Relaxed surfaces of MnWO4 (P2/c)

Miller indices refer to the conventional cell with roughly a = 4.8 Å, b = 5.8 Å, c = 5.0 Å, beta = 91.1°. A slab's termination, or an adsorbate's site, needn't be the most stable one. Unless it was free, the lattice is the bulk crystal's, which may come from another functional.

A (010) slab with O2H added as an adsorbate (HMn8O34W8, net moment 1 μB), relaxed in r2SCAN+U with the first 16 atoms held:
51
Lattice="4.9997 0 0 0.1859 9.6458 0 0 0 24.8255" pbc="T T F"
O 4.638 1.276 6.117
O 2.941 3.556 6.117
O 4.73 6.099 6.117
O 3.033 8.378 6.117
Mn 1.243 0.004 6.603
Mn 1.336 4.827 6.602
W 3.79 2.416 7.187
W 3.882 7.239 7.188
O 2.269 1.373 7.694
O 0.311 3.458 7.694
O 2.361 6.196 7.694
O 0.403 8.281 7.694
O 4.751 1.4 8.865
O 2.828 3.431 8.865
O 4.844 6.223 8.866
O 2.921 8.254 8.865
W 1.288 2.421 9.331
W 1.385 7.232 9.331
Mn 3.744 0.004 10.084
Mn 3.837 4.828 10.116
O 1.998 1.206 10.44
O 0.675 8.449 10.438
O 0.579 3.622 10.454
O 2.091 6.027 10.451
O 4.48 1.198 11.897
O 3.07 3.614 11.89
O 4.596 6.021 11.9
O 3.191 8.452 11.858
Mn 1.246 0.006 12.189
Mn 1.333 4.824 12.258
W 3.746 2.39 13.011
W 3.911 7.272 12.995
O 2.192 1.405 13.435
O 0.469 8.255 13.42
O 0.295 3.408 13.485
O 2.362 6.242 13.463
O 2.764 3.468 14.625
O 4.891 6.23 14.647
O 2.97 8.307 14.61
O 4.693 1.342 14.694
W 1.24 2.417 15.125
W 1.437 7.261 15.105
Mn 3.836 4.836 15.699
Mn 3.727 0.009 15.933
O 2.158 1.287 16.152
O 0.416 3.544 16.221
O 2.239 6.111 16.186
O 0.616 8.466 16.161
O 3.355 8.704 17.514
H 1.521 8.848 17.733
O 2.301 9.172 18.244
